Relaxed point defects in Rb2Pb2Se3 (C2/c)

Each is one defect in a periodic cell, named by the atoms that it adds and removes. Nearby atoms may have rearranged, and its site needn't be the most stable one. Unless it was free, the lattice is the bulk crystal's, which may come from another functional.

Na in place of one Pb atom (NaPb15Rb16Se24, charge -1), relaxed in r2SCAN+rVV10:
56
Lattice="2.0159 -9.4561 -7.6309 2.0159 9.4561 -7.6309 13.2782 0 -0.0779" pbc="T T T"
Se 6.008 -1.388 -14.082
Se 10.199 -0.212 -13.421
Se 14.346 -1.356 -12.774
Pb 14.091 -4.027 -11.938
Rb 8.53 -2.82 -11.788
Pb 7.369 0.758 -11.803
Rb 15.297 1.885 -11.755
Rb 4.149 -1.931 -11.207
Rb 10.759 2.873 -11.21
Pb 11.869 -0.657 -11.129
Na 5.187 3.928 -10.994
Se 11.634 -3.311 -10.304
Se 11.633 6.112 -10.304
Se 5.067 1.193 -10.09
Se 15.79 -4.564 -9.628
Se 9.194 0.202 -9.579
Se 2.529 4.913 -9.568
Se 6.635 -3.453 -8.963
Se 6.609 6.045 -9.006
Se 13.332 1.405 -8.914
Pb 13.136 -5.381 -8.072
Pb 6.418 -0.741 -8.111
Pb 13.121 4.072 -8.123
Pb 6.425 8.718 -8.078
Rb 14.19 -1.847 -8.015
Rb 7.519 2.84 -7.977
Rb 14.177 7.593 -8.029
Rb 7.516 -6.635 -7.849
Rb 9.752 -2.845 -7.431
Rb 9.756 6.61 -7.445
Pb 10.887 -8.746 -7.262
Rb 3.135 -7.59 -7.311
Pb 10.858 0.734 -7.267
Rb 3.146 1.864 -7.346
Pb 4.211 5.403 -7.29
Pb 4.151 -4.078 -7.178
Se 10.62 3.412 -6.451
Se 10.647 -6.082 -6.418
Se 4.012 -1.369 -6.416
Se 14.784 -4.848 -5.793
Se 14.776 4.529 -5.799
Se 8.18 -0.15 -5.749
Se 12.304 -1.345 -5.147
Se 5.67 3.356 -5.07
Se 5.609 -6.052 -5.001
Pb 12.105 -4.024 -4.322
Rb 6.541 -2.86 -4.159
Pb 5.489 0.68 -4.249
Rb 13.172 1.872 -4.156
Rb 2.129 -1.933 -3.602
Rb 8.774 2.893 -3.552
Pb 9.857 -0.665 -3.463
Pb 3.232 3.988 -3.406
Se 3.003 1.297 -2.563
Se 7.165 0.207 -1.937
Se 11.332 1.385 -1.268

Na in place of one Pb atom (NaPb15Rb16Se24, charge +1), relaxed in r2SCAN+rVV10:
56
Lattice="2.0159 -9.4561 -7.6309 2.0159 9.4561 -7.6309 13.2782 0 -0.0779" pbc="T T T"
Se 6.014 -1.397 -14.073
Se 10.175 -0.235 -13.391
Se 14.363 -1.308 -12.713
Se 7.043 2.846 -12.03
Pb 14.152 -3.999 -11.921
Pb 7.753 0.107 -11.873
Rb 15.254 1.981 -11.815
Rb 8.689 -3.2 -11.729
Rb 10.777 2.781 -11.176
Rb 4.218 -1.846 -11.137
Pb 11.916 -0.727 -11.065
Na 4.845 4.457 -10.865
Se 5.434 1.728 -10.585
Se 11.574 6.046 -10.352
Se 11.732 -3.403 -10.244
Se 15.691 5.016 -9.615
Se 2.626 -4.535 -9.507
Se 9.274 0.077 -9.467
Se 6.586 6.106 -9.089
Se 13.315 1.419 -8.932
Se 6.737 -3.394 -8.84
Pb 6.426 8.747 -8.167
Pb 13.106 -5.401 -8.086
Pb 6.514 -0.73 -8.103
Pb 13.087 4.099 -8.083
Rb 7.547 -6.621 -7.96
Rb 14.15 -1.858 -8.002
Rb 7.613 2.901 -8.043
Rb 14.15 7.602 -7.968
Rb 9.731 6.635 -7.496
Rb 9.816 -2.848 -7.384
Rb 3.167 1.901 -7.4
Pb 10.939 -8.765 -7.339
Rb 3.059 -7.615 -7.278
Pb 4.207 5.426 -7.291
Pb 4.102 -4.055 -7.162
Pb 10.936 0.786 -7.203
Se 3.957 -1.36 -6.545
Se 10.652 -6.13 -6.435
Se 10.643 3.491 -6.383
Se 14.778 -4.741 -5.821
Se 8.081 -0.201 -5.79
Se 1.556 4.539 -5.717
Se 5.658 3.247 -5.169
Se 12.248 -1.272 -5.138
Pb 12.086 -3.969 -4.344
Rb 6.476 -2.909 -4.261
Pb 5.432 0.635 -4.266
Rb 13.196 1.931 -4.132
Rb 2.049 -1.718 -3.632
Rb 8.776 2.804 -3.593
Pb 9.807 -0.733 -3.489
Pb 3.254 4.041 -3.421
Se 2.999 1.402 -2.519
Se 7.103 0.189 -1.949
Se 11.291 1.339 -1.335
